Relaxed structures from a DFT study of an adlayer of CH3 on Si-terminated NiSi2(111)

They can include metastable forms and reference structures, such as a clean host or a free molecule. Learned potentials proposed many of the starting structures, and made any amorphous part.

A slab (C6H18Ni36Si72), relaxed in rev-vdW-DF2 with the first 54 atoms held:
132
Lattice="11.5344 0 0 -5.7672 9.9891 0 0 0 27.5" pbc="T T F"
Si 0 2.22 6
Si 3.845 2.22 6
Si 7.69 2.22 6
Si -1.922 5.55 6
Si 1.922 5.55 6
Si 5.767 5.55 6
Si -3.845 8.879 6
Si 0 8.879 6
Si 3.845 8.879 6
Ni 1.922 1.11 6.785
Ni 5.767 1.11 6.785
Ni 9.612 1.11 6.785
Ni 0 4.44 6.785
Ni 3.845 4.44 6.785
Ni 7.69 4.44 6.785
Ni -1.922 7.769 6.785
Ni 1.922 7.769 6.785
Ni 5.767 7.769 6.785
Si 0 0 7.57
Si 3.845 0 7.57
Si 7.69 0 7.57
Si -1.922 3.33 7.57
Si 1.922 3.33 7.57
Si 5.767 3.33 7.57
Si -3.845 6.659 7.57
Si 0 6.659 7.57
Si 3.845 6.659 7.57
Si 1.922 1.11 9.139
Si 5.767 1.11 9.139
Si 9.612 1.11 9.139
Si 0 4.44 9.139
Si 3.845 4.44 9.139
Si 7.69 4.44 9.139
Si -1.922 7.769 9.139
Si 1.922 7.769 9.139
Si 5.767 7.769 9.139
Ni 0 0 9.924
Ni 3.845 0 9.924
Ni 7.69 0 9.924
Ni -1.922 3.33 9.924
Ni 1.922 3.33 9.924
Ni 5.767 3.33 9.924
Ni -3.845 6.659 9.924
Ni 0 6.659 9.924
Ni 3.845 6.659 9.924
Si 0 2.22 10.709
Si 3.845 2.22 10.709
Si 7.69 2.22 10.709
Si -1.922 5.55 10.709
Si 1.922 5.55 10.709
Si 5.767 5.55 10.709
Si -3.845 8.879 10.709
Si 0 8.879 10.709
Si 3.845 8.879 10.709
Si -1.892 3.312 12.288
Si 1.955 3.312 12.289
Si 5.798 3.313 12.3
Si -3.812 6.642 12.276
Si 0.032 6.639 12.278
Si 3.876 6.648 12.287
Si -5.737 9.972 12.286
Si -1.892 9.967 12.291
Si 1.951 9.971 12.3
Ni 0.035 2.208 13.038
Ni -1.886 5.533 13.027
Ni 1.953 5.531 13.031
Ni 5.802 5.54 13.037
Ni 0.027 8.846 13.044
Ni -3.811 8.853 13.037
Ni 3.878 8.861 13.05
Ni 3.874 2.199 13.054
Ni 7.724 2.207 13.058
Si 1.951 1.081 13.82
Si 5.801 1.078 13.799
Si 9.651 1.093 13.826
Si 0.032 4.421 13.822
Si 3.879 4.43 13.797
Si 7.729 4.431 13.819
Si -1.893 7.744 13.845
Si 1.961 7.748 13.83
Si 5.803 7.752 13.846
Si -1.866 5.512 15.439
Si -3.782 8.84 15.45
Si 0.061 2.197 15.479
Si 3.898 2.182 15.539
Si 7.753 2.192 15.537
Si 1.977 5.518 15.475
Si 5.81 5.523 15.48
Si 0.052 8.839 15.491
Si 3.901 8.842 15.494
Ni 5.828 1.071 16.043
Ni 3.892 4.407 16.039
Ni 1.971 1.063 16.078
Ni 9.683 1.078 16.085
Ni 0.053 4.419 16.078
Ni 7.742 4.426 16.073
Ni -1.868 7.718 16.119
Ni 1.973 7.73 16.088
Ni 5.834 7.741 16.122
Si -1.866 3.309 16.937
Si 1.974 3.302 16.926
Si 5.815 3.3 16.923
Si -3.786 6.619 16.904
Si 0.066 6.614 16.922
Si 3.896 6.617 16.942
Si -5.708 9.969 16.911
Si -1.861 9.95 16.929
Si 1.98 9.952 16.932
C 1.893 3.261 18.825
C 5.816 3.336 18.831
C -1.907 3.376 18.835
C 3.958 6.628 18.84
C -1.882 9.879 18.827
C 2.037 9.935 18.831
H 1.015 2.678 19.134
H 7.799 0.968 19.236
H 6.35 2.468 19.241
H 8.64 3.074 19.209
H 4.787 3.323 19.213
H 1.801 4.282 19.223
H 6.31 4.254 19.18
H -1.709 4.41 19.158
H 4.784 5.992 19.192
H 4.139 7.652 19.197
H -1.093 9.197 19.176
H 1.179 9.379 19.235
H 2.965 9.446 19.159
H -2.856 9.486 19.157
H 4.045 0.883 19.272
H -1.147 2.708 19.266
H 2.785 2.783 19.252
H 3.01 6.263 19.262

A slab (C6H18Ni36Si72), relaxed in rev-vdW-DF2 with the first 54 atoms held:
132
Lattice="11.5344 0 0 -5.7672 9.9891 0 0 0 27.5" pbc="T T F"
Si 0 2.22 6
Si 3.845 2.22 6
Si 7.69 2.22 6
Si -1.922 5.55 6
Si 1.922 5.55 6
Si 5.767 5.55 6
Si -3.845 8.879 6
Si 0 8.879 6
Si 3.845 8.879 6
Ni 1.922 1.11 6.785
Ni 5.767 1.11 6.785
Ni 9.612 1.11 6.785
Ni 0 4.44 6.785
Ni 3.845 4.44 6.785
Ni 7.69 4.44 6.785
Ni -1.922 7.769 6.785
Ni 1.922 7.769 6.785
Ni 5.767 7.769 6.785
Si 0 0 7.57
Si 3.845 0 7.57
Si 7.69 0 7.57
Si -1.922 3.33 7.57
Si 1.922 3.33 7.57
Si 5.767 3.33 7.57
Si -3.845 6.659 7.57
Si 0 6.659 7.57
Si 3.845 6.659 7.57
Si 1.922 1.11 9.139
Si 5.767 1.11 9.139
Si 9.612 1.11 9.139
Si 0 4.44 9.139
Si 3.845 4.44 9.139
Si 7.69 4.44 9.139
Si -1.922 7.769 9.139
Si 1.922 7.769 9.139
Si 5.767 7.769 9.139
Ni 0 0 9.924
Ni 3.845 0 9.924
Ni 7.69 0 9.924
Ni -1.922 3.33 9.924
Ni 1.922 3.33 9.924
Ni 5.767 3.33 9.924
Ni -3.845 6.659 9.924
Ni 0 6.659 9.924
Ni 3.845 6.659 9.924
Si 0 2.22 10.709
Si 3.845 2.22 10.709
Si 7.69 2.22 10.709
Si -1.922 5.55 10.709
Si 1.922 5.55 10.709
Si 5.767 5.55 10.709
Si -3.845 8.879 10.709
Si 0 8.879 10.709
Si 3.845 8.879 10.709
Si -1.892 3.312 12.298
Si 1.952 3.308 12.274
Si 5.797 3.308 12.29
Si -3.814 6.641 12.298
Si 0.029 6.638 12.274
Si 3.875 6.638 12.29
Si -5.737 9.971 12.298
Si -1.893 9.967 12.274
Si 1.952 9.968 12.29
Ni 0.041 2.207 13.05
Ni 3.877 2.195 13.026
Ni -1.882 5.536 13.05
Ni 1.954 5.525 13.026
Ni -3.804 8.866 13.05
Ni 0.032 8.855 13.026
Ni 7.713 2.193 13.054
Ni 5.79 5.523 13.054
Ni 3.868 8.853 13.054
Si 1.963 1.093 13.841
Si 5.792 1.08 13.816
Si 9.652 1.093 13.796
Si 0.04 4.423 13.841
Si 3.869 4.41 13.816
Si 7.73 4.423 13.796
Si 1.947 7.739 13.816
Si -1.882 7.753 13.841
Si 5.808 7.753 13.796
Si 3.904 2.185 15.432
Si 1.981 5.515 15.431
Si 0.058 8.844 15.431
Si 0.061 2.184 15.489
Si 7.739 2.186 15.535
Si -1.862 5.514 15.489
Si 5.816 5.516 15.535
Si -3.784 8.844 15.489
Si 3.894 8.846 15.535
Ni 9.667 1.082 16.041
Ni 7.744 4.411 16.041
Ni 5.822 7.741 16.041
Ni 1.995 1.08 16.117
Ni 5.81 1.064 16.075
Ni 0.073 4.41 16.117
Ni 3.888 4.394 16.075
Ni -1.85 7.739 16.117
Ni 1.965 7.724 16.075
Si -1.87 3.299 16.925
Si 1.995 3.307 16.895
Si 5.824 3.292 16.926
Si -3.792 6.629 16.926
Si 0.072 6.637 16.895
Si 3.902 6.622 16.926
Si -5.715 9.959 16.926
Si -1.85 9.967 16.895
Si 1.979 9.952 16.926
C 0.096 0.03 18.826
C 5.786 3.236 18.828
C -1.826 3.359 18.825
C 3.863 6.567 18.828
C -3.748 6.689 18.826
C 1.943 9.897 18.827
H 0.344 1.052 19.149
H -1.58 4.382 19.148
H -3.502 7.711 19.149
H 6.51 2.498 19.199
H -1.042 2.688 19.204
H 4.78 2.931 19.156
H 4.586 5.828 19.199
H -2.964 6.017 19.204
H 2.857 6.262 19.156
H 2.664 9.156 19.198
H -4.889 9.346 19.205
H 0.936 9.595 19.157
H 7.959 0.886 19.263
H 8.743 3.068 19.264
H 6.031 4.214 19.265
H 6.82 6.397 19.264
H 4.109 7.544 19.265
H 4.897 9.729 19.263

A slab (C9H27Ni36Si72), relaxed in rev-vdW-DF2 with the first 54 atoms held:
144
Lattice="11.5344 0 0 -5.7672 9.9891 0 0 0 27.5" pbc="T T F"
Si 0 2.22 6
Si 3.845 2.22 6
Si 7.69 2.22 6
Si -1.922 5.55 6
Si 1.922 5.55 6
Si 5.767 5.55 6
Si -3.845 8.879 6
Si 0 8.879 6
Si 3.845 8.879 6
Ni 1.922 1.11 6.785
Ni 5.767 1.11 6.785
Ni 9.612 1.11 6.785
Ni 0 4.44 6.785
Ni 3.845 4.44 6.785
Ni 7.69 4.44 6.785
Ni -1.922 7.769 6.785
Ni 1.922 7.769 6.785
Ni 5.767 7.769 6.785
Si 0 0 7.57
Si 3.845 0 7.57
Si 7.69 0 7.57
Si -1.922 3.33 7.57
Si 1.922 3.33 7.57
Si 5.767 3.33 7.57
Si -3.845 6.659 7.57
Si 0 6.659 7.57
Si 3.845 6.659 7.57
Si 1.922 1.11 9.139
Si 5.767 1.11 9.139
Si 9.612 1.11 9.139
Si 0 4.44 9.139
Si 3.845 4.44 9.139
Si 7.69 4.44 9.139
Si -1.922 7.769 9.139
Si 1.922 7.769 9.139
Si 5.767 7.769 9.139
Ni 0 0 9.924
Ni 3.845 0 9.924
Ni 7.69 0 9.924
Ni -1.922 3.33 9.924
Ni 1.922 3.33 9.924
Ni 5.767 3.33 9.924
Ni -3.845 6.659 9.924
Ni 0 6.659 9.924
Ni 3.845 6.659 9.924
Si 0 2.22 10.709
Si 3.845 2.22 10.709
Si 7.69 2.22 10.709
Si -1.922 5.55 10.709
Si 1.922 5.55 10.709
Si 5.767 5.55 10.709
Si -3.845 8.879 10.709
Si 0 8.879 10.709
Si 3.845 8.879 10.709
Si -1.896 3.315 12.295
Si 1.949 3.315 12.295
Si 5.794 3.315 12.295
Si -3.818 6.644 12.295
Si 0.027 6.644 12.295
Si 3.872 6.644 12.295
Si -5.74 9.974 12.295
Si -1.896 9.974 12.295
Si 1.949 9.974 12.295
Ni 0.028 2.204 13.034
Ni 3.873 2.204 13.033
Ni 7.718 2.204 13.034
Ni -1.894 5.534 13.034
Ni 1.951 5.534 13.034
Ni 5.795 5.534 13.034
Ni -3.817 8.863 13.033
Ni 0.028 8.863 13.034
Ni 3.873 8.863 13.033
Si 1.952 1.093 13.794
Si 5.797 1.093 13.794
Si 9.642 1.093 13.794
Si 0.03 4.423 13.794
Si 3.874 4.423 13.794
Si 7.719 4.423 13.794
Si -1.893 7.753 13.794
Si 1.952 7.753 13.794
Si 5.797 7.753 13.794
Si 0.05 2.191 15.508
Si 3.895 2.191 15.508
Si 7.74 2.191 15.508
Si -1.872 5.521 15.508
Si 1.973 5.521 15.508
Si 5.817 5.521 15.508
Si -3.794 8.85 15.508
Si 0.05 8.85 15.508
Si 3.895 8.85 15.508
Ni 1.973 1.081 16.035
Ni 5.817 1.081 16.035
Ni 9.662 1.081 16.035
Ni 0.05 4.411 16.035
Ni 3.895 4.411 16.035
Ni 7.74 4.411 16.035
Ni -1.872 7.741 16.035
Ni 1.973 7.741 16.035
Ni 5.817 7.741 16.035
Si -1.872 3.301 16.919
Si 1.973 3.301 16.919
Si 5.817 3.301 16.919
Si -3.795 6.631 16.919
Si 0.05 6.631 16.919
Si 3.895 6.631 16.919
Si -5.717 9.96 16.919
Si -1.872 9.96 16.919
Si 1.973 9.96 16.919
C -1.883 3.306 18.828
C 1.962 3.306 18.827
C 5.807 3.307 18.827
C -3.805 6.637 18.827
C 0.041 6.636 18.828
C 3.885 6.636 18.828
C -5.727 9.965 18.827
C -1.883 9.966 18.827
C 1.963 9.965 18.827
H -0.354 0.929 19.208
H 3.491 0.93 19.207
H 7.336 0.929 19.208
H 1.332 2.49 19.21
H 5.175 2.492 19.21
H 9.02 2.492 19.21
H -0.864 3.168 19.216
H 2.981 3.169 19.216
H 6.825 3.169 19.217
H -2.275 4.26 19.207
H 1.569 4.259 19.208
H 5.414 4.261 19.206
H -0.589 5.821 19.211
H 3.255 5.821 19.211
H 7.098 5.822 19.211
H -2.786 6.501 19.217
H 1.06 6.5 19.216
H 4.905 6.501 19.217
H -4.199 7.591 19.206
H -0.353 7.589 19.207
H 3.491 7.59 19.207
H -2.514 9.151 19.21
H 1.332 9.15 19.21
H 5.177 9.15 19.21
H -4.708 9.829 19.217
H -0.864 9.829 19.217
H 2.982 9.829 19.216

A slab (C9H27Ni36Si72), relaxed in rev-vdW-DF2 with the first 54 atoms held:
144
Lattice="11.5344 0 0 -5.7672 9.9891 0 0 0 27.5" pbc="T T F"
Si 0 2.22 6
Si 3.845 2.22 6
Si 7.69 2.22 6
Si -1.922 5.55 6
Si 1.922 5.55 6
Si 5.767 5.55 6
Si -3.845 8.879 6
Si 0 8.879 6
Si 3.845 8.879 6
Ni 1.922 1.11 6.785
Ni 5.767 1.11 6.785
Ni 9.612 1.11 6.785
Ni 0 4.44 6.785
Ni 3.845 4.44 6.785
Ni 7.69 4.44 6.785
Ni -1.922 7.769 6.785
Ni 1.922 7.769 6.785
Ni 5.767 7.769 6.785
Si 0 0 7.57
Si 3.845 0 7.57
Si 7.69 0 7.57
Si -1.922 3.33 7.57
Si 1.922 3.33 7.57
Si 5.767 3.33 7.57
Si -3.845 6.659 7.57
Si 0 6.659 7.57
Si 3.845 6.659 7.57
Si 1.922 1.11 9.139
Si 5.767 1.11 9.139
Si 9.612 1.11 9.139
Si 0 4.44 9.139
Si 3.845 4.44 9.139
Si 7.69 4.44 9.139
Si -1.922 7.769 9.139
Si 1.922 7.769 9.139
Si 5.767 7.769 9.139
Ni 0 0 9.924
Ni 3.845 0 9.924
Ni 7.69 0 9.924
Ni -1.922 3.33 9.924
Ni 1.922 3.33 9.924
Ni 5.767 3.33 9.924
Ni -3.845 6.659 9.924
Ni 0 6.659 9.924
Ni 3.845 6.659 9.924
Si 0 2.22 10.709
Si 3.845 2.22 10.709
Si 7.69 2.22 10.709
Si -1.922 5.55 10.709
Si 1.922 5.55 10.709
Si 5.767 5.55 10.709
Si -3.845 8.879 10.709
Si 0 8.879 10.709
Si 3.845 8.879 10.709
Si -1.895 3.314 12.295
Si 1.95 3.314 12.295
Si 5.794 3.314 12.295
Si -3.818 6.643 12.295
Si 0.027 6.644 12.295
Si 3.872 6.644 12.295
Si -5.74 9.973 12.295
Si -1.895 9.973 12.295
Si 1.949 9.973 12.295
Ni 0.029 2.203 13.033
Ni 3.874 2.203 13.033
Ni 7.719 2.203 13.033
Ni -1.893 5.533 13.034
Ni 1.951 5.533 13.033
Ni 5.796 5.533 13.033
Ni -3.816 8.862 13.033
Ni 0.029 8.862 13.033
Ni 3.874 8.863 13.033
Si 1.953 1.092 13.794
Si 5.797 1.092 13.794
Si 9.642 1.093 13.794
Si 0.031 4.422 13.794
Si 3.875 4.422 13.794
Si 7.72 4.422 13.794
Si -1.892 7.752 13.794
Si 1.953 7.752 13.794
Si 5.797 7.752 13.794
Si 0.05 2.19 15.508
Si 3.894 2.19 15.508
Si 7.739 2.19 15.508
Si -1.873 5.52 15.508
Si 1.972 5.52 15.507
Si 5.817 5.52 15.507
Si -3.796 8.85 15.507
Si 0.049 8.85 15.508
Si 3.894 8.85 15.507
Ni 1.972 1.08 16.036
Ni 5.817 1.081 16.036
Ni 9.662 1.081 16.036
Ni 0.049 4.41 16.036
Ni 3.894 4.41 16.036
Ni 7.739 4.41 16.036
Ni -1.873 7.74 16.036
Ni 1.972 7.74 16.035
Ni 5.816 7.74 16.036
Si -1.873 3.301 16.919
Si 1.972 3.3 16.919
Si 5.816 3.3 16.919
Si -3.796 6.63 16.919
Si 0.05 6.63 16.919
Si 3.894 6.63 16.919
Si -5.718 9.96 16.921
Si -1.873 9.96 16.919
Si 1.972 9.96 16.919
C -1.884 3.307 18.828
C 1.96 3.305 18.828
C 5.806 3.305 18.828
C -3.805 6.636 18.828
C 0.039 6.635 18.828
C 3.883 6.634 18.828
C -5.728 9.964 18.83
C -1.881 9.964 18.828
C 1.962 9.963 18.828
H -0.361 0.925 19.21
H 3.493 0.929 19.208
H 7.332 0.926 19.21
H 1.33 2.489 19.21
H 5.184 2.482 19.21
H 9.018 2.493 19.21
H -0.865 3.169 19.217
H 2.979 3.171 19.219
H 6.827 3.18 19.217
H -2.276 4.262 19.207
H 1.564 4.258 19.208
H 5.401 4.254 19.208
H -0.577 5.808 19.21
H 3.25 5.82 19.209
H 7.1 5.819 19.211
H -2.786 6.502 19.217
H 1.06 6.518 19.218
H 4.901 6.495 19.217
H -4.201 7.588 19.208
H -0.373 7.58 19.208
H 3.49 7.588 19.208
H -2.512 9.149 19.211
H 1.334 9.146 19.21
H 5.182 9.145 19.212
H -4.708 9.835 19.219
H -0.862 9.828 19.216
H 2.982 9.829 19.217

A slab (C9H27Ni36Si72), relaxed in rev-vdW-DF2 with the first 54 atoms held:
144
Lattice="11.5344 0 0 -5.7672 9.9891 0 0 0 27.5" pbc="T T F"
Si 0 2.22 6
Si 3.845 2.22 6
Si 7.69 2.22 6
Si -1.922 5.55 6
Si 1.922 5.55 6
Si 5.767 5.55 6
Si -3.845 8.879 6
Si 0 8.879 6
Si 3.845 8.879 6
Ni 1.922 1.11 6.785
Ni 5.767 1.11 6.785
Ni 9.612 1.11 6.785
Ni 0 4.44 6.785
Ni 3.845 4.44 6.785
Ni 7.69 4.44 6.785
Ni -1.922 7.769 6.785
Ni 1.922 7.769 6.785
Ni 5.767 7.769 6.785
Si 0 0 7.57
Si 3.845 0 7.57
Si 7.69 0 7.57
Si -1.922 3.33 7.57
Si 1.922 3.33 7.57
Si 5.767 3.33 7.57
Si -3.845 6.659 7.57
Si 0 6.659 7.57
Si 3.845 6.659 7.57
Si 1.922 1.11 9.139
Si 5.767 1.11 9.139
Si 9.612 1.11 9.139
Si 0 4.44 9.139
Si 3.845 4.44 9.139
Si 7.69 4.44 9.139
Si -1.922 7.769 9.139
Si 1.922 7.769 9.139
Si 5.767 7.769 9.139
Ni 0 0 9.924
Ni 3.845 0 9.924
Ni 7.69 0 9.924
Ni -1.922 3.33 9.924
Ni 1.922 3.33 9.924
Ni 5.767 3.33 9.924
Ni -3.845 6.659 9.924
Ni 0 6.659 9.924
Ni 3.845 6.659 9.924
Si 0 2.22 10.709
Si 3.845 2.22 10.709
Si 7.69 2.22 10.709
Si -1.922 5.55 10.709
Si 1.922 5.55 10.709
Si 5.767 5.55 10.709
Si -3.845 8.879 10.709
Si 0 8.879 10.709
Si 3.845 8.879 10.709
Si -1.895 3.315 12.296
Si 1.949 3.315 12.296
Si 5.794 3.315 12.296
Si -3.818 6.644 12.296
Si 0.027 6.644 12.296
Si 3.872 6.644 12.296
Si -5.74 9.974 12.296
Si -1.895 9.974 12.296
Si 1.949 9.974 12.296
Ni 0.029 2.204 13.034
Ni 3.873 2.204 13.033
Ni 7.718 2.204 13.033
Ni -1.894 5.534 13.033
Ni 1.951 5.534 13.034
Ni 5.796 5.534 13.033
Ni -3.816 8.863 13.033
Ni 0.029 8.863 13.033
Ni 3.873 8.863 13.034
Si 1.952 1.093 13.794
Si 5.797 1.093 13.795
Si 9.642 1.093 13.795
Si 0.03 4.423 13.794
Si 3.875 4.423 13.794
Si 7.72 4.423 13.795
Si -1.893 7.753 13.795
Si 1.952 7.753 13.795
Si 5.797 7.753 13.795
Si 0.048 2.193 15.508
Si 3.893 2.192 15.508
Si 7.738 2.192 15.508
Si -1.874 5.522 15.508
Si 1.971 5.522 15.508
Si 5.815 5.522 15.508
Si -3.797 8.852 15.508
Si 0.048 8.852 15.508
Si 3.893 8.852 15.508
Ni 1.97 1.083 16.036
Ni 5.815 1.083 16.037
Ni 9.66 1.083 16.037
Ni 0.048 4.412 16.036
Ni 3.893 4.412 16.036
Ni 7.738 4.412 16.037
Ni -1.874 7.742 16.037
Ni 1.971 7.742 16.037
Ni 5.815 7.742 16.037
Si -1.874 3.303 16.921
Si 1.971 3.303 16.92
Si 5.816 3.303 16.921
Si -3.797 6.632 16.921
Si 0.048 6.632 16.921
Si 3.893 6.632 16.921
Si -5.719 9.962 16.921
Si -1.874 9.962 16.921
Si 1.97 9.962 16.921
C -1.884 3.308 18.83
C 1.96 3.307 18.829
C 5.805 3.308 18.83
C -3.807 6.638 18.83
C 0.038 6.637 18.83
C 3.882 6.637 18.83
C -5.73 9.967 18.83
C -1.885 9.968 18.83
C 1.96 9.967 18.83
H -0.36 0.93 19.209
H 3.486 0.931 19.209
H 7.332 0.931 19.21
H 1.327 2.494 19.21
H 5.176 2.491 19.212
H 9.021 2.491 19.212
H -0.865 3.174 19.219
H 2.979 3.168 19.218
H 6.824 3.175 19.219
H -2.28 4.26 19.21
H 1.568 4.261 19.209
H 5.408 4.26 19.209
H -0.591 5.821 19.212
H 3.252 5.82 19.211
H 7.097 5.822 19.212
H -2.788 6.502 19.219
H 1.057 6.504 19.219
H 4.901 6.503 19.219
H -4.202 7.591 19.209
H -0.36 7.59 19.209
H 3.485 7.589 19.21
H -2.515 9.151 19.212
H 1.329 9.152 19.212
H 5.176 9.15 19.212
H -4.71 9.835 19.219
H -0.866 9.834 19.219
H 2.979 9.832 19.219

A slab (C9H27Ni36Si72), relaxed in rev-vdW-DF2 with the first 54 atoms held:
144
Lattice="11.5344 0 0 -5.7672 9.9891 0 0 0 27.5" pbc="T T F"
Si 0 2.22 6
Si 3.845 2.22 6
Si 7.69 2.22 6
Si -1.922 5.55 6
Si 1.922 5.55 6
Si 5.767 5.55 6
Si -3.845 8.879 6
Si 0 8.879 6
Si 3.845 8.879 6
Ni 1.922 1.11 6.785
Ni 5.767 1.11 6.785
Ni 9.612 1.11 6.785
Ni 0 4.44 6.785
Ni 3.845 4.44 6.785
Ni 7.69 4.44 6.785
Ni -1.922 7.769 6.785
Ni 1.922 7.769 6.785
Ni 5.767 7.769 6.785
Si 0 0 7.57
Si 3.845 0 7.57
Si 7.69 0 7.57
Si -1.922 3.33 7.57
Si 1.922 3.33 7.57
Si 5.767 3.33 7.57
Si -3.845 6.659 7.57
Si 0 6.659 7.57
Si 3.845 6.659 7.57
Si 1.922 1.11 9.139
Si 5.767 1.11 9.139
Si 9.612 1.11 9.139
Si 0 4.44 9.139
Si 3.845 4.44 9.139
Si 7.69 4.44 9.139
Si -1.922 7.769 9.139
Si 1.922 7.769 9.139
Si 5.767 7.769 9.139
Ni 0 0 9.924
Ni 3.845 0 9.924
Ni 7.69 0 9.924
Ni -1.922 3.33 9.924
Ni 1.922 3.33 9.924
Ni 5.767 3.33 9.924
Ni -3.845 6.659 9.924
Ni 0 6.659 9.924
Ni 3.845 6.659 9.924
Si 0 2.22 10.709
Si 3.845 2.22 10.709
Si 7.69 2.22 10.709
Si -1.922 5.55 10.709
Si 1.922 5.55 10.709
Si 5.767 5.55 10.709
Si -3.845 8.879 10.709
Si 0 8.879 10.709
Si 3.845 8.879 10.709
Si -1.895 3.315 12.296
Si 1.95 3.315 12.296
Si 5.794 3.315 12.296
Si -3.818 6.644 12.295
Si 0.027 6.644 12.295
Si 3.872 6.644 12.296
Si -5.74 9.974 12.296
Si -1.895 9.974 12.295
Si 1.949 9.974 12.296
Ni 0.029 2.204 13.033
Ni 3.874 2.204 13.033
Ni 7.718 2.204 13.033
Ni -1.894 5.534 13.033
Ni 1.951 5.534 13.033
Ni 5.796 5.534 13.033
Ni -3.816 8.863 13.033
Ni 0.029 8.863 13.033
Ni 3.874 8.863 13.033
Si 1.952 1.093 13.795
Si 5.797 1.093 13.795
Si 9.642 1.093 13.795
Si 0.03 4.423 13.795
Si 3.875 4.423 13.795
Si 7.72 4.423 13.795
Si -1.892 7.753 13.795
Si 1.952 7.753 13.795
Si 5.797 7.753 13.794
Si 0.049 2.192 15.508
Si 3.894 2.192 15.507
Si 7.739 2.192 15.508
Si -1.873 5.522 15.507
Si 1.971 5.522 15.507
Si 5.816 5.522 15.507
Si -3.796 8.852 15.507
Si 0.049 8.852 15.507
Si 3.894 8.852 15.507
Ni 1.971 1.082 16.037
Ni 5.816 1.082 16.037
Ni 9.661 1.082 16.037
Ni 0.049 4.412 16.037
Ni 3.894 4.412 16.037
Ni 7.738 4.412 16.037
Ni -1.874 7.742 16.037
Ni 1.971 7.742 16.037
Ni 5.816 7.742 16.037
Si -1.874 3.302 16.921
Si 1.971 3.302 16.92
Si 5.816 3.302 16.92
Si -3.796 6.632 16.92
Si 0.049 6.632 16.92
Si 3.894 6.632 16.92
Si -5.718 9.962 16.921
Si -1.873 9.962 16.92
Si 1.971 9.962 16.921
C -1.884 3.308 18.83
C 1.961 3.308 18.829
C 5.806 3.307 18.83
C -3.806 6.637 18.829
C 0.039 6.637 18.83
C 3.884 6.637 18.829
C -5.728 9.967 18.83
C -1.883 9.967 18.83
C 1.961 9.967 18.83
H -0.349 0.934 19.209
H 3.495 0.933 19.209
H 7.34 0.934 19.209
H 1.323 2.498 19.211
H 5.17 2.496 19.211
H 9.014 2.497 19.212
H -0.865 3.164 19.218
H 2.979 3.163 19.218
H 6.825 3.164 19.218
H -2.271 4.264 19.209
H 1.575 4.264 19.208
H 5.418 4.263 19.209
H -0.597 5.826 19.211
H 3.246 5.828 19.211
H 7.093 5.825 19.211
H -2.787 6.496 19.218
H 1.057 6.495 19.218
H 4.902 6.493 19.218
H -4.195 7.593 19.209
H -0.349 7.593 19.209
H 3.498 7.595 19.208
H -2.519 9.155 19.212
H 1.326 9.155 19.212
H 5.17 9.156 19.212
H -4.71 9.825 19.218
H -0.864 9.825 19.218
H 2.98 9.825 19.218
